Relaxed structures from a DFT study of these cases:
- tricarbonyl(trimethylenemethane)ruthenium adsorbed on a full inhibitor layer of 3-hexyne (bound by hexyne + H* → C6H11*; 3.0 per nm²) on hydroxylated monoclinic ZrO2(-111), with 4.5 bridging OH per nm²
- the reaction O-H* + Ru(tmm)(CO)3 → O-Ru(CO)3(tmm·H)* (Ru(tmm)(CO)3 = tricarbonyl(trimethylenemethane)ruthenium) at a full inhibitor layer of 3-hexyne (bound by hexyne + H* → C6H11*; 3.0 per nm²) on hydroxylated monoclinic ZrO2(-111), with 4.5 bridging OH per nm²
- the reaction Ru(tmm)(CO)3 → Ru(tmm)(CO)2* + CO (Ru(tmm)(CO)3 = tricarbonyl(trimethylenemethane)ruthenium) at a full inhibitor layer of 3-hexyne (bound by hexyne + H* → C6H11*; 3.0 per nm²) on hydroxylated monoclinic ZrO2(-111), with 4.5 bridging OH per nm²
- tricarbonyl(trimethylenemethane)ruthenium adsorbed on a full inhibitor layer of 3-hexyne (bound by hexyne + H* → C6H11*; 3.0 per nm²), less one molecule per cell, on hydroxylated monoclinic ZrO2(-111), with 4.5 bridging OH per nm²
- the reaction O-H* + Ru(tmm)(CO)3 → O-Ru(CO)3(tmm·H)* (Ru(tmm)(CO)3 = tricarbonyl(trimethylenemethane)ruthenium) at a full inhibitor layer of 3-hexyne (bound by hexyne + H* → C6H11*; 3.0 per nm²), less one molecule per cell, on hydroxylated monoclinic ZrO2(-111), with 4.5 bridging OH per nm²
- the reaction Ru(tmm)(CO)3 → Ru(tmm)(CO)2* + CO (Ru(tmm)(CO)3 = tricarbonyl(trimethylenemethane)ruthenium) at a full inhibitor layer of 3-hexyne (bound by hexyne + H* → C6H11*; 3.0 per nm²), less one molecule per cell, on hydroxylated monoclinic ZrO2(-111), with 4.5 bridging OH per nm²

They can include metastable forms and reference structures, such as a clean host or a free molecule. Learned potentials proposed many of the starting structures, and made any amorphous part.

A slab (C18H42O78Zr36), relaxed in r2SCAN+rVV10 with the first 45 atoms held:
174
Lattice="11.9703 0 0 -4.9808 11.1149 0 0 0 27.5" pbc="T T F"
H 0.136 2.003 6.001
H 6.455 5.707 6.001
H 0.808 9.414 6
H 7.439 2.711 6.131
H 1.79 6.416 6.131
H -3.862 10.115 6.135
O -0.314 2.757 6.399
O 6.005 6.461 6.4
O 0.357 10.167 6.4
O 7.946 3.331 6.665
O 2.297 7.037 6.664
O -3.355 10.739 6.665
O 10.665 0.424 7.316
O 5.014 4.129 7.315
O -0.636 7.834 7.316
O 4.149 0.677 7.63
O 8.146 0.699 7.563
Zr 9.684 2.355 7.648
O -1.501 4.382 7.631
O 2.496 4.404 7.561
Zr 4.033 6.059 7.648
O -3.155 8.109 7.562
O 4.819 8.087 7.63
Zr -1.617 9.764 7.647
Zr 3.741 2.632 8.046
Zr -1.91 6.337 8.046
Zr 4.411 10.042 8.046
Zr 6.226 0.108 8.101
Zr 0.575 3.813 8.1
Zr 6.894 7.518 8.101
O 1.751 2.014 8.175
O 8.07 5.719 8.178
O 2.42 9.424 8.178
Zr 0.501 0.4 8.405
Zr 6.821 4.106 8.405
Zr 1.17 7.811 8.405
O 5.89 2.14 8.743
O 0.24 5.845 8.743
O 6.559 9.55 8.743
O -0.659 2.231 9.026
O 5.661 5.936 9.027
O 0.01 9.641 9.027
O 8.57 3.07 9.241
O 2.919 6.775 9.241
O -2.731 10.48 9.241
O 3.8 3.011 9.992
O -1.862 6.703 9.984
O 4.464 10.426 9.987
O 6.679 0.182 10.321
O 1.027 3.886 10.307
O 7.348 7.596 10.303
O 0.244 0.316 10.546
O 6.57 4.018 10.537
O 0.913 7.727 10.539
Zr -0.091 5.732 10.848
Zr 6.219 9.439 10.844
Zr 5.557 2.034 10.858
O 4.912 7.871 11.031
O 4.258 0.471 11.065
O -1.405 4.171 11.074
Zr 6.051 6.028 11.123
Zr -0.263 2.326 11.167
Zr 0.391 9.74 11.177
Zr 8.623 3.532 11.272
Zr 2.961 7.249 11.27
Zr -2.681 10.972 11.269
O 9.742 1.721 11.425
O 4.104 5.443 11.426
O -1.571 9.151 11.394
Zr 8.417 0.149 11.587
Zr 2.779 3.868 11.586
Zr -2.873 7.578 11.57
O 1.814 1.875 11.889
O 8.117 5.555 11.891
O 2.451 9.264 11.901
O 7.297 1.987 12.099
O 1.65 5.69 12.07
O -4.004 9.404 12.081
O -1.078 6.7 12.415
O 5.179 10.277 12.442
O 4.591 2.975 12.457
O 6.153 6.559 13.131
O -0.194 2.791 13.16
O 0.422 10.128 13.219
O -2.318 11.055 13.434
O 8.91 3.645 13.503
O 3.27 7.326 13.469
O 8.082 0.024 13.699
O 2.486 3.76 13.687
O -3.207 7.469 13.671
Zr 7.862 5.483 14.04
O 0.212 0.19 14.147
Zr 1.517 1.753 14.058
Zr 2.18 9.159 14.064
Zr -3.566 9.499 14.291
Zr 7.709 2.02 14.369
Zr 4.567 3.302 14.418
Zr 2.062 5.718 14.387
Zr -1.075 6.998 14.369
Zr 5.234 10.701 14.377
O 6.589 3.897 14.496
O 0.057 5.164 14.479
O 0.954 7.558 14.54
O 5.733 1.471 14.642
Zr 5.084 7.297 14.634
O 9.828 1.576 14.738
Zr -1.265 3.589 14.718
O 6.478 8.914 14.74
Zr -0.64 10.972 14.806
O 4.168 5.381 14.918
O -1.524 8.974 14.869
O 3.318 1.776 15.111
O -2.339 5.502 15.107
O 3.987 9.116 15.143
O 0.448 2.684 15.717
O 6.697 6.347 15.744
O 1.157 10.075 15.735
O -3.177 10.601 16.101
H 0.972 3.377 16.162
H 6.376 5.576 16.228
H 1.665 10.684 16.284
O 1.91 5.212 16.381
O 7.868 1.912 16.469
H 8.74 4.247 16.861
H -2.966 8.131 16.867
C 9.009 2.198 17.074
H 3.833 6.99 17.135
C -2.371 10.174 17.064
H 9.374 0.116 17.167
H 3.741 0.83 17.201
C 9.461 3.488 17.151
H 1.423 7.594 17.293
H 10.826 1.118 17.391
H 2.833 3.082 17.387
H -0.695 4.645 17.352
C 2.792 5.159 17.394
C -1.289 10.893 17.484
C 9.765 1.024 17.644
C -2.763 8.852 17.668
C 3.233 3.977 17.867
C 3.204 6.511 17.906
H 7.124 9.404 17.886
H 6.279 0.629 18.015
C -1.344 3.994 17.959
C 2.023 7.437 18.191
H 0.121 9.456 18.193
H -0.703 3.167 18.275
H -1.955 8.441 18.274
H 2.373 8.413 18.533
C -4.035 9.017 18.506
C -0.337 10.387 18.539
H 5.029 3.178 18.693
H -2.411 5.662 18.836
H 3.838 6.416 18.788
C 5.745 0.261 18.896
H 7.621 8.057 18.917
C 4.145 3.736 19.027
H 1.378 7.013 18.964
C 9.594 0.899 19.16
C -1.805 4.814 19.165
H -3.872 9.713 19.332
H 8.538 0.866 19.431
H 5.339 1.135 19.407
H 4.525 4.676 19.433
H -0.884 10.135 19.456
H 5.089 11.101 19.523
H 1.492 10.912 19.564
H 10.048 1.745 19.677
H -0.954 5.204 19.729
H 3.08 1.988 19.756
H 9.551 4.21 19.835
C 3.456 2.941 20.139
H 2.602 3.495 20.535
H 4.141 2.727 20.963

A slab (C18H42O78Zr36), relaxed in r2SCAN+rVV10 with the first 45 atoms held:
174
Lattice="11.9703 0 0 -4.9808 11.1149 0 0 0 27.5" pbc="T T F"
H 0.136 2.003 6.001
H 6.455 5.707 6.001
H 0.808 9.414 6
H 7.439 2.711 6.131
H 1.79 6.416 6.131
H -3.862 10.115 6.135
O -0.314 2.757 6.399
O 6.005 6.461 6.4
O 0.357 10.167 6.4
O 7.946 3.331 6.665
O 2.297 7.037 6.664
O -3.355 10.739 6.665
O 10.665 0.424 7.316
O 5.014 4.129 7.315
O -0.636 7.834 7.316
O 4.149 0.677 7.63
O 8.146 0.699 7.563
Zr 9.684 2.355 7.648
O -1.501 4.382 7.631
O 2.496 4.404 7.561
Zr 4.033 6.059 7.648
O -3.155 8.109 7.562
O 4.819 8.087 7.63
Zr -1.617 9.764 7.647
Zr 3.741 2.632 8.046
Zr -1.91 6.337 8.046
Zr 4.411 10.042 8.046
Zr 6.226 0.108 8.101
Zr 0.575 3.813 8.1
Zr 6.894 7.518 8.101
O 1.751 2.014 8.175
O 8.07 5.719 8.178
O 2.42 9.424 8.178
Zr 0.501 0.4 8.405
Zr 6.821 4.106 8.405
Zr 1.17 7.811 8.405
O 5.89 2.14 8.743
O 0.24 5.845 8.743
O 6.559 9.55 8.743
O -0.659 2.231 9.026
O 5.661 5.936 9.027
O 0.01 9.641 9.027
O 8.57 3.07 9.241
O 2.919 6.775 9.241
O -2.731 10.48 9.241
O 3.795 2.998 9.994
O -1.864 6.704 9.988
O 4.462 10.417 9.987
O 6.672 0.183 10.318
O 1.028 3.882 10.311
O 7.349 7.59 10.304
O 0.246 0.314 10.542
O 6.569 4.016 10.537
O 0.915 7.726 10.539
Zr 6.227 9.437 10.848
Zr 5.551 2.03 10.862
Zr -0.095 5.734 10.851
O 4.253 0.468 11.1
O -1.401 4.171 11.081
Zr 6.057 6.023 11.123
O 4.919 7.875 11.06
Zr -0.266 2.324 11.158
Zr 0.398 9.736 11.171
Zr 8.622 3.534 11.269
Zr 2.964 7.249 11.267
Zr -2.686 10.947 11.278
O 9.737 1.728 11.406
O 4.097 5.441 11.406
O -1.568 9.147 11.393
Zr 8.421 0.153 11.584
Zr 2.783 3.868 11.585
Zr -2.876 7.577 11.584
O 1.808 1.854 11.9
O 8.127 5.552 11.892
O 2.466 9.265 11.893
O 7.295 1.986 12.091
O 1.649 5.689 12.074
O -4.003 9.398 12.081
O -1.075 6.703 12.423
O 5.221 10.346 12.435
O 4.588 2.985 12.461
O 6.141 6.494 13.126
O -0.222 2.743 13.166
O 0.44 10.115 13.201
O 8.902 3.632 13.498
O 3.257 7.329 13.463
O -2.369 11.026 13.509
O 8.089 0.021 13.687
O 2.471 3.746 13.681
O -3.213 7.445 13.689
Zr 1.506 1.761 14.049
Zr 7.852 5.466 14.047
Zr 2.18 9.154 14.063
O 0.248 0.182 14.399
Zr 7.711 2.017 14.358
Zr 4.554 3.301 14.428
Zr 2.053 5.713 14.373
Zr -1.08 6.989 14.382
Zr -3.568 9.44 14.389
Zr 5.238 10.689 14.382
O 6.584 3.884 14.521
O 0.055 5.153 14.477
O 5.721 1.473 14.586
Zr 5.072 7.288 14.611
O 0.959 7.553 14.569
O 6.43 8.865 14.581
Zr -1.273 3.571 14.728
O 9.814 1.576 14.772
O -1.49 8.971 14.829
Zr -0.606 10.997 14.771
O 4.153 5.367 14.866
O 3.297 1.753 15.128
O -2.34 5.469 15.119
O 3.985 9.125 15.143
O 0.463 2.739 15.715
O 6.675 6.349 15.734
O 1.191 10.12 15.728
H 0.994 3.45 16.13
H 6.361 5.592 16.244
H 1.724 10.774 16.201
O 1.954 5.161 16.381
O -3.49 9.765 16.442
O 7.76 1.831 16.453
H 8.689 4.166 16.824
H 3.765 7.096 17.033
H -0.952 9.592 16.97
H 9.678 0.172 17.121
C -2.769 10.623 17.131
H 0.571 0.848 17.175
C 8.843 2.119 17.157
H 3.181 3.105 17.248
C 9.348 3.39 17.207
C -1.397 10.545 17.241
C 2.92 5.165 17.315
H 1.347 7.489 17.399
H 5.319 0.656 17.613
H -0.962 4.69 17.567
C 3.538 4.03 17.701
C 1.377 0.539 17.842
C 3.251 6.536 17.836
C 9.448 0.946 17.867
C 4.412 0.317 18.134
H 1.953 1.431 18.087
C -1.494 3.873 18.078
H -0.747 3.088 18.22
C 2.024 7.349 18.243
H 10.388 1.224 18.34
H 7.563 0.017 18.415
H 3.866 1.229 18.371
H 5.319 3.139 18.453
H 2.326 8.337 18.596
H 3.96 6.475 18.662
C 4.597 3.906 18.758
H 5.173 4.832 18.843
C 8.486 0.348 18.894
H 7.161 10.174 18.879
H 1.476 6.848 19.045
C -4.185 11.037 19.12
H 0.424 9.829 19.21
H 9.254 5.184 19.303
C 9.995 4.393 19.434
H 3.959 10.605 19.392
C -0.143 10.737 19.428
H 0.186 0.651 19.658
H 8.221 1.086 19.655
H -3.393 10.703 19.792
H 5.463 0.275 20.042
H 9.525 3.589 20.006
H -1.147 4.795 20.023
H -1.015 10.446 20.016
H 3.469 2.608 20.093
C 4.036 3.54 20.136
H 3.357 4.319 20.489
H 4.833 3.417 20.874

A slab (C25H48O81RuZr36), relaxed in r2SCAN+rVV10 with the first 45 atoms held:
191
Lattice="11.9703 0 0 -4.9808 11.1149 0 0 0 30" pbc="T T F"
H 0.136 2.003 6.001
H 6.455 5.707 6.001
H 0.808 9.414 6
H 7.439 2.711 6.131
H 1.79 6.416 6.131
H -3.862 10.115 6.135
O -0.314 2.757 6.399
O 6.005 6.461 6.4
O 0.357 10.167 6.4
O 7.946 3.331 6.665
O 2.297 7.037 6.664
O -3.355 10.739 6.665
O 10.665 0.424 7.316
O 5.014 4.129 7.315
O -0.636 7.834 7.316
O 4.149 0.677 7.63
O 8.146 0.699 7.563
Zr 9.684 2.355 7.648
O -1.501 4.382 7.631
O 2.496 4.404 7.561
Zr 4.033 6.059 7.648
O -3.155 8.109 7.562
O 4.819 8.087 7.63
Zr -1.617 9.764 7.648
Zr 3.741 2.632 8.046
Zr -1.91 6.337 8.046
Zr 4.411 10.042 8.046
Zr 6.226 0.108 8.101
Zr 0.575 3.813 8.1
Zr 6.894 7.518 8.101
O 1.751 2.014 8.175
O 8.07 5.719 8.178
O 2.42 9.424 8.178
Zr 0.501 0.4 8.405
Zr 6.821 4.106 8.405
Zr 1.17 7.811 8.405
O 5.89 2.14 8.743
O 0.24 5.845 8.743
O 6.559 9.55 8.743
O -0.659 2.231 9.026
O 5.661 5.936 9.027
O 0.01 9.641 9.027
O 8.57 3.07 9.241
O 2.919 6.775 9.241
O -2.731 10.48 9.241
O 3.786 3.018 9.983
O -1.866 6.703 9.992
O 4.471 10.408 9.986
O 6.676 0.174 10.31
O 1.024 3.887 10.309
O 7.354 7.599 10.322
O 0.249 0.311 10.547
O 6.571 4.03 10.535
O 0.911 7.723 10.538
Zr 5.542 2.041 10.856
Zr -0.096 5.736 10.855
Zr 6.234 9.435 10.855
O 4.249 0.473 11.055
O -1.396 4.165 11.082
O 4.922 7.873 11.066
Zr -0.258 2.324 11.158
Zr 6.048 6.036 11.152
Zr 0.395 9.736 11.157
Zr 8.624 3.531 11.255
Zr 2.961 7.243 11.274
Zr -2.682 10.968 11.267
O 9.749 1.72 11.413
O 4.097 5.451 11.422
O -1.573 9.147 11.384
Zr 8.421 0.151 11.563
Zr 2.774 3.873 11.593
Zr -2.863 7.579 11.597
O 1.801 1.873 11.906
O 8.122 5.554 11.896
O 2.463 9.255 11.895
O 7.302 1.99 12.058
O 1.643 5.698 12.079
O -3.996 9.397 12.131
O 4.571 3 12.421
O -1.094 6.671 12.444
O 5.214 10.319 12.434
O -0.201 2.757 13.18
O 6.139 6.507 13.191
O 0.425 10.134 13.167
O -2.337 11.066 13.419
O 8.928 3.615 13.463
O 3.279 7.319 13.5
O 8.093 0.033 13.654
O 2.461 3.772 13.697
O -3.209 7.437 13.718
Zr 7.891 5.443 14.016
Zr 2.153 9.172 14.041
Zr 1.538 1.74 14.093
O 0.227 0.167 14.277
Zr 7.689 2.002 14.322
Zr 4.566 3.325 14.405
Zr 2.048 5.728 14.417
Zr -1.091 6.974 14.412
Zr -3.53 9.486 14.365
Zr 5.229 10.706 14.371
O 5.699 1.457 14.451
O 6.614 3.875 14.462
O 0.05 5.142 14.53
O 0.933 7.57 14.479
Zr -1.264 3.544 14.693
Zr 5.051 7.305 14.697
O 6.464 8.885 14.723
Zr -0.656 11.005 14.727
O 9.793 1.586 14.835
O -1.459 8.967 14.774
O 4.166 5.352 14.939
O 3.343 1.84 15.101
O 3.969 9.164 15.085
O -2.367 5.401 15.152
O 1.126 10.162 15.718
O 0.42 2.659 15.761
O 6.592 6.093 15.827
H 6.147 5.234 15.872
O -2.67 10.864 15.943
H 1.654 10.884 16.105
H 0.927 3.299 16.283
O 7.54 1.622 16.365
O 1.965 5.59 16.431
O -3.456 8.416 16.532
H -1.004 6.467 16.86
H 3.607 7.219 16.912
C 5.128 2.995 16.953
H 1.253 7.894 16.996
H 4.276 10.972 17.018
H 8.426 3.919 17.109
C 8.541 1.839 17.226
C 7.64 7.995 17.174
H -4.732 11.022 17.225
C -2.623 10.815 17.293
H -1.102 8.19 17.353
H -0.547 10.497 17.372
C 8.985 3.081 17.526
H 4.238 8.823 17.542
C 1.42 5.867 17.625
C -0.697 7.211 17.609
C 4.296 7.746 17.574
C 9.085 0.578 17.831
C 0.825 7.242 17.759
Ru 6.377 6.88 17.912
O 5.246 2.657 18.018
H 4.066 5.171 18.01
C -1.465 10.626 17.95
C -3.952 10.977 17.992
H -0.954 2.907 18.206
H 10.045 0.764 18.312
H 1.078 2.004 18.266
H 2.172 10.818 18.31
H 1.872 3.996 18.428
C 10.082 3.389 18.512
H -1.686 4.461 18.471
H -1.185 6.87 18.525
C 1.417 4.966 18.621
H -4.158 10.092 18.604
H 1.085 7.673 18.731
C 4.656 5.682 18.759
C 4.532 7.094 18.83
C 3.106 11.075 18.815
C 0.957 1.106 18.87
C 7.696 6.074 18.965
H 3.5 10.162 19.265
H -0.002 1.172 19.388
C -1.313 10.412 19.426
H 7.855 0.664 19.615
H 1.741 1.103 19.626
H 4.916 5.119 19.647
H -0.753 9.48 19.578
C 5.486 7.767 19.67
H 5.511 8.851 19.658
H 5.396 0.57 19.762
O 8.464 5.75 19.759
H -2.291 10.243 19.883
C 9.781 2.997 19.964
H -0.186 5.2 20.047
C 0.911 5.222 20.01
H 3.865 1.363 20.093
H 9.77 1.914 20.092
C 4.399 0.415 20.174
H 8.809 3.376 20.278
H 1.191 6.234 20.326
H -1.433 3.399 20.642
H 5.771 7.305 20.609
H 1.136 3.201 20.759
C 1.458 4.213 21.014
H 2.551 4.222 21.017
H 4.506 0.169 21.233
H 1.113 4.43 22.026

A slab (C24H48O80RuZr36), relaxed in r2SCAN+rVV10 with the first 45 atoms held:
189
Lattice="11.9703 0 0 -4.9808 11.1149 0 0 0 30" pbc="T T F"
H 0.136 2.003 6.001
H 6.455 5.707 6.001
H 0.808 9.414 6
H 7.439 2.711 6.131
H 1.79 6.416 6.131
H -3.862 10.115 6.135
O -0.314 2.757 6.399
O 6.005 6.461 6.4
O 0.357 10.167 6.4
O 7.946 3.331 6.665
O 2.297 7.037 6.664
O -3.355 10.739 6.665
O 10.665 0.424 7.316
O 5.014 4.129 7.315
O -0.636 7.834 7.316
O 4.149 0.677 7.63
O 8.146 0.699 7.563
Zr 9.684 2.355 7.648
O -1.501 4.382 7.631
O 2.496 4.404 7.561
Zr 4.033 6.059 7.648
O -3.155 8.109 7.562
O 4.819 8.087 7.63
Zr -1.617 9.764 7.648
Zr 3.741 2.632 8.046
Zr -1.91 6.337 8.046
Zr 4.411 10.042 8.046
Zr 6.226 0.108 8.101
Zr 0.575 3.813 8.1
Zr 6.894 7.518 8.101
O 1.751 2.014 8.175
O 8.07 5.719 8.178
O 2.42 9.424 8.178
Zr 0.501 0.4 8.405
Zr 6.821 4.106 8.405
Zr 1.17 7.811 8.405
O 5.89 2.14 8.743
O 0.24 5.845 8.743
O 6.559 9.55 8.743
O -0.659 2.231 9.026
O 5.661 5.936 9.027
O 0.01 9.641 9.027
O 8.57 3.07 9.241
O 2.919 6.775 9.241
O -2.731 10.48 9.241
O 3.787 3.014 9.98
O -1.869 6.702 9.993
O 4.471 10.408 9.988
O 6.679 0.174 10.309
O 1.018 3.886 10.306
O 7.353 7.598 10.325
O 0.249 0.309 10.548
O 6.573 4.03 10.535
O 0.91 7.724 10.537
Zr 5.551 2.034 10.845
Zr -0.101 5.739 10.855
Zr 6.234 9.436 10.858
O 4.252 0.475 11.058
O -1.396 4.164 11.093
O 4.924 7.872 11.072
Zr -0.257 2.32 11.161
Zr 6.048 6.035 11.155
Zr 0.394 9.734 11.159
Zr 8.623 3.529 11.259
Zr 2.961 7.244 11.274
Zr -2.682 10.968 11.269
O 9.75 1.719 11.415
O 4.094 5.451 11.415
O -1.575 9.146 11.382
Zr 8.423 0.15 11.568
Zr 2.762 3.878 11.577
Zr -2.866 7.58 11.601
O 1.803 1.874 11.904
O 8.124 5.551 11.902
O 2.466 9.254 11.895
O 7.302 1.99 12.06
O 1.64 5.702 12.07
O -3.995 9.396 12.136
O 4.58 3.02 12.397
O -1.097 6.678 12.445
O 5.214 10.317 12.436
O -0.199 2.749 13.184
O 6.133 6.482 13.2
O 0.419 10.12 13.169
O -2.327 11.068 13.416
O 8.914 3.609 13.476
O 3.284 7.309 13.504
O 8.099 0.03 13.657
O 2.459 3.773 13.675
O -3.209 7.436 13.729
Zr 7.895 5.439 14.026
Zr 2.158 9.167 14.041
Zr 1.547 1.737 14.104
O 0.223 0.165 14.26
Zr 4.572 3.323 14.349
O 5.695 1.456 14.415
Zr 7.686 1.992 14.351
Zr 2.046 5.723 14.411
Zr -1.091 6.978 14.413
Zr -3.533 9.49 14.376
Zr 5.229 10.702 14.376
O 6.613 3.864 14.545
O 0.047 5.142 14.513
O 0.93 7.567 14.467
Zr -1.26 3.542 14.689
Zr 5.051 7.295 14.713
O 6.466 8.877 14.728
Zr -0.651 11.011 14.728
O -1.474 8.974 14.809
O 9.795 1.583 14.852
O 4.169 5.329 14.948
O 3.364 1.875 15.098
O 3.974 9.154 15.092
O -2.359 5.402 15.159
O 1.148 10.161 15.696
O 0.427 2.669 15.762
O 6.627 6.099 15.817
H 6.209 5.224 15.868
O -2.712 10.92 15.915
H 1.676 10.881 16.093
H 0.938 3.313 16.274
O 7.506 1.531 16.373
O 1.938 5.602 16.419
O -3.483 8.516 16.618
H 3.623 7.045 16.833
H -1.069 6.675 16.932
H 1.268 7.919 16.945
H 4.298 10.922 17.042
H 8.336 3.845 17.129
H -0.436 11.029 17.112
C 8.494 1.767 17.247
C 7.617 8.041 17.227
C -2.542 11.003 17.252
H -4.65 10.888 17.409
C 8.91 3.018 17.547
C 4.272 7.572 17.535
H -1.033 8.363 17.521
C 1.397 5.901 17.611
H 4.137 8.643 17.577
C 0.861 7.302 17.746
C -0.666 7.352 17.702
H 4.241 4.936 17.808
C -1.305 11.071 17.774
C 9.062 0.518 17.854
Ru 6.397 6.83 17.892
C -3.802 11.029 18.085
H 0.913 2.051 18.207
H -1.034 2.851 18.235
H 2.172 10.679 18.275
H 10.004 0.729 18.362
H 1.79 4.016 18.41
C 10.004 3.344 18.529
H -1.757 4.414 18.469
C 1.363 4.998 18.605
C 4.75 5.46 18.611
H -1.105 6.98 18.631
H 1.204 7.742 18.688
H 5.492 1.707 18.841
C 4.514 6.853 18.755
H -3.8 10.174 18.772
C 3.08 10.972 18.808
C 0.981 1.199 18.88
C 7.749 6.085 18.948
C 4.082 0.093 19.206
H 3.499 10.075 19.265
H 3.902 2.256 19.365
H -0.133 10.454 19.43
H 0.063 1.157 19.471
C 4.658 1.481 19.511
H 5.027 4.875 19.479
H 7.776 0.547 19.604
H 1.806 1.379 19.567
O 8.529 5.797 19.743
C 5.386 7.543 19.67
H 5.325 8.623 19.727
H -1.738 10.988 19.869
C 9.695 2.975 19.985
C 0.846 5.256 19.986
H 9.654 1.894 20.121
H -0.229 5.045 20.053
H 0.949 6.318 20.231
H 8.733 3.383 20.296
H 5.023 1.545 20.539
H 5.676 7.044 20.587
H 10.462 3.362 20.661
H 1.436 3.355 20.847
C 1.574 4.421 21.037
H 2.647 4.625 21.02
H 1.201 4.632 22.041
